Relaxed surfaces of In7AlP8 (F-43m)

Miller indices refer to the conventional cell with roughly a = 11.7 Å. A slab's termination, or an adsorbate's site, needn't be the most stable one. Unless it was free, the lattice is the bulk crystal's, which may come from another functional.

A (110) slab (3 Al, 21 In and 24 P atoms), relaxed in r2SCAN with the first 16 atoms held:
48
Lattice="8.2745 0 0 0 11.7019 0 0 0 24.7755" pbc="T T F"
In 0 0 11.307
In 4.137 0.007 11.307
P 1.976 4.454 11.307
P 6.298 4.454 11.307
In 4.137 5.844 11.307
Al 0 5.851 11.307
P 2.069 10.239 11.307
P 6.206 10.239 11.307
P 0 7.248 13.284
P 0 1.463 13.376
In 2.073 2.925 13.371
In 6.201 2.925 13.371
P 4.137 7.314 13.376
In 2.064 8.776 13.381
In 6.211 8.776 13.381
P 4.137 1.397 13.468
P 2.06 4.218 6.888
P 6.214 4.218 6.888
P 2.19 10.2 7.031
P 6.085 10.2 7.031
In 4.137 5.461 7.521
In 0 5.463 7.586
In 0 11.341 7.579
Al 4.137 11.324 7.715
In 2.068 2.987 9.15
In 6.206 2.987 9.15
P 0 1.515 9.248
P 4.137 1.459 9.184
P 4.137 7.315 9.219
In 2.069 8.793 9.177
In 6.206 8.793 9.177
P 0 7.268 9.362
P 2.162 10.348 15.409
P 6.113 10.348 15.409
In 0 0.032 15.528
Al 4.137 0.015 15.45
P 2.069 4.41 15.468
P 6.206 4.41 15.468
In 0 5.906 15.508
In 4.137 5.901 15.55
In 2.07 2.469 17.069
In 6.205 2.469 17.069
In 2.101 8.471 17.096
In 6.174 8.471 17.096
P 4.137 1.129 17.534
P 0 7.247 17.7
P 0 1.261 17.791
P 4.137 7.186 17.78

A (110) slab (3 Al, 21 In and 24 P atoms), relaxed in r2SCAN:
48
Lattice="8.2745 0 0 0 11.7019 0 0 0 26.7612" pbc="T T F"
P 0 1.306 6.851
P 4.137 1.155 7.152
In 2.065 2.405 7.609
In 6.21 2.405 7.609
P 2.189 10.264 9.022
P 6.086 10.264 9.022
P 2.066 4.471 9.138
P 6.208 4.471 9.138
In 0 11.57 9.066
Al 4.137 11.622 9.227
In 0 5.735 9.739
In 4.137 5.753 9.672
P 0 1.509 11.193
P 4.137 1.484 11.181
In 2.058 9.065 11.192
In 6.217 9.065 11.192
In 2.063 2.961 11.361
In 6.212 2.961 11.361
P 4.137 7.536 11.359
P 0 7.473 11.491
In 4.137 0.148 13.381
In 0 0.167 13.381
P 1.971 4.581 13.381
P 6.304 4.581 13.381
Al 0 5.996 13.381
In 4.137 5.989 13.381
P 2.062 10.372 13.381
P 6.212 10.372 13.381
P 0 7.473 15.27
In 2.063 2.961 15.4
In 6.212 2.961 15.4
P 4.137 7.536 15.402
P 0 1.509 15.569
P 4.137 1.484 15.58
In 2.058 9.065 15.569
In 6.217 9.065 15.569
In 0 5.735 17.023
In 4.137 5.753 17.089
Al 4.137 11.622 17.535
P 2.066 4.471 17.623
P 6.208 4.471 17.623
P 2.189 10.264 17.739
P 6.086 10.264 17.739
In 0 11.57 17.695
In 2.065 2.405 19.152
In 6.21 2.405 19.152
P 4.137 1.155 19.609
P 0 1.306 19.91

A (100) slab (2 Al, 14 In and 16 P atoms), relaxed in r2SCAN:
32
Lattice="8.2745 0 0 0 8.2745 0 0 0 26.0419" pbc="T T F"
In 6.132 2.177 8.293
In 2.142 6.097 8.293
P 0.233 2.073 8.413
P 8.041 6.201 8.413
P 3.8 2.213 8.747
P 4.474 6.062 8.747
In 0 0 9.992
In 0 4.137 10.017
In 4.137 0 10.146
Al 4.137 4.137 10.186
P 6.151 4.123 11.497
P 2.124 4.151 11.497
P 6.248 0.007 11.562
P 2.027 8.267 11.562
In 2.054 2.089 13.007
In 6.226 2.083 13.035
In 2.048 6.191 13.035
In 6.22 6.185 13.007
P 0.014 2.013 14.545
P 4.13 2.11 14.48
P 4.144 6.164 14.48
P 8.261 6.261 14.545
Al 0 0 15.856
In 4.137 0 15.896
In 0 4.137 16.024
In 4.137 4.137 16.05
P 6.35 0.337 17.295
P 1.925 7.938 17.295
P 6.21 3.904 17.629
P 2.064 4.371 17.629
In 1.96 1.995 17.749
In 6.314 6.28 17.749

A (331) slab (4 Al, 28 In and 32 P atoms), relaxed in r2SCAN with the first 32 atoms held:
64
Lattice="8.2745 0 0 4.1373 18.0339 0 0 0 24.0763" pbc="T T F"
Al 4.137 0.949 9.859
In 8.275 0.943 9.861
In 6.211 9.965 9.855
In 10.338 9.965 9.855
P 4.137 8.542 10.195
P 6.298 17.623 10.18
P 10.251 17.623 10.18
P 8.275 8.5 10.3
In 2.073 4.272 11.206
In 6.201 4.272 11.206
In 4.137 13.295 11.2
In 8.275 13.288 11.201
P 4.137 2.763 11.462
P 8.275 2.848 11.537
P 6.206 11.864 11.537
P 10.343 11.864 11.537
In 4.137 7.587 12.545
Al 8.275 7.593 12.544
In 6.201 16.609 12.539
In 10.348 16.609 12.539
P 1.976 6.233 12.864
P 6.298 6.233 12.864
P 8.275 15.187 12.879
P 4.137 15.144 12.984
In 4.137 1.905 13.885
In 8.275 1.898 13.886
In 6.211 10.916 13.891
In 10.338 10.916 13.891
P 8.275 9.407 14.147
P 2.069 0.474 14.222
P 6.206 0.474 14.222
P 4.137 9.492 14.222
P 8.275 1.458 7.278
P 6.074 10.715 7.346
P 10.475 10.715 7.346
P 4.137 1.418 7.514
In 2.063 2.787 7.613
In 6.211 2.787 7.613
In 8.275 11.891 7.553
Al 4.137 11.958 7.711
P 2.074 5.117 8.61
P 6.2 5.117 8.61
P 4.137 14.152 8.611
P 8.275 14.179 8.632
In 4.137 6.492 8.856
In 8.275 6.451 8.941
In 6.215 15.546 8.86
In 10.334 15.546 8.86
Al 4.137 14.001 15.24
In 2.053 5.014 15.357
In 6.221 5.014 15.357
In 8.275 14.013 15.378
P 6.099 12.733 15.602
P 10.45 12.733 15.602
P 4.137 3.646 15.668
P 8.275 3.604 15.714
In 4.137 7.937 16.244
In 8.275 7.918 16.225
In 6.205 16.877 16.186
In 10.344 16.877 16.186
P 4.137 15.717 16.905
P 2.068 6.914 17.136
P 6.206 6.914 17.136
P 8.275 15.926 17.149

A (311) slab (6 Al, 42 In and 48 P atoms), relaxed in r2SCAN with the first 32 atoms held:
96
Lattice="14.3319 0 0 4.7773 15.8445 0 0 0 23.6038" pbc="T T F"
P 5.972 2.521 10.698
P 13.137 2.521 10.698
P 7.059 6.514 10.718
P 14.332 6.482 10.698
P 8.36 10.443 10.698
P 15.526 10.443 10.698
P 9.448 14.436 10.718
P 16.721 14.404 10.698
In 3.58 3.242 11.145
In 10.746 3.247 11.137
Al 4.777 7.202 11.139
In 11.938 7.199 11.137
In 5.969 11.164 11.145
In 13.135 11.169 11.137
Al 7.166 15.124 11.139
In 14.326 15.121 11.137
P 2.389 1.344 12.403
P 3.636 5.482 12.403
P 4.777 9.266 12.403
P 6.025 13.404 12.403
P 9.555 1.44 12.463
P 11.943 9.363 12.463
P 10.802 5.385 12.561
P 13.191 13.308 12.561
In 7.166 2.161 12.904
In 14.337 2.164 12.906
In 8.363 6.121 12.898
In 15.529 6.116 12.906
In 9.555 10.083 12.904
In 16.726 10.086 12.906
In 10.752 14.043 12.898
In 17.918 14.038 12.906
P 12.885 3.651 7.034
P 6.328 5.576 6.995
P 7.002 7.701 7.013
P 15.277 11.579 7.036
P 8.725 13.501 6.996
P 9.386 15.629 7.019
P 12.049 1.565 7.147
P 14.446 9.495 7.154
In 11.139 5.206 7.947
In 13.529 13.133 7.949
In 2.785 1.194 8.019
In 4.033 5.424 7.995
In 5.18 9.112 8.008
In 6.425 13.344 7.985
Al 9.944 1.55 8.146
Al 12.336 9.47 8.147
P 10.883 7.652 8.742
P 13.27 15.574 8.747
P 2.454 3.596 8.76
P 4.848 11.515 8.765
P 9.385 3.654 8.932
P 11.778 11.577 8.935
P 3.501 7.606 9.124
P 5.885 15.516 9.123
In 5.912 0.312 9.285
In 12.988 0.451 9.321
In 14.254 4.268 9.264
In 6.983 4.438 9.306
In 8.303 8.228 9.282
In 15.373 8.36 9.321
In 16.648 12.191 9.259
In 9.375 12.361 9.307
P 14.173 4.374 14.145
P 16.454 12.326 14.148
P 5.977 0.339 14.22
P 7.171 4.342 14.214
P 8.279 8.286 14.225
P 9.495 12.281 14.235
P 13.256 0.315 14.311
P 15.641 8.247 14.309
Al 11.911 5.059 14.701
In 3.583 1.076 14.767
In 10.881 1.056 14.76
In 4.775 5.054 14.779
In 5.815 8.909 14.797
In 13.251 8.946 14.767
Al 14.15 13.027 14.774
In 7.1 13.133 14.799
In 3.936 11.795 15.664
In 7.787 0.528 16.009
In 8.627 3.234 15.982
In 10.144 8.39 15.963
In 10.945 11.115 15.99
P 3.779 3.181 16.137
P 11.091 3.296 16.05
P 12.165 6.981 16.057
P 13.416 11.207 16.059
P 14.57 14.927 16.081
In 1.377 3.919 16.164
P 6.127 11.121 16.218
In 0.598 0.997 16.276
In 2.327 6.77 16.29
P 4.862 7.113 16.287
P 7.302 15.159 16.283
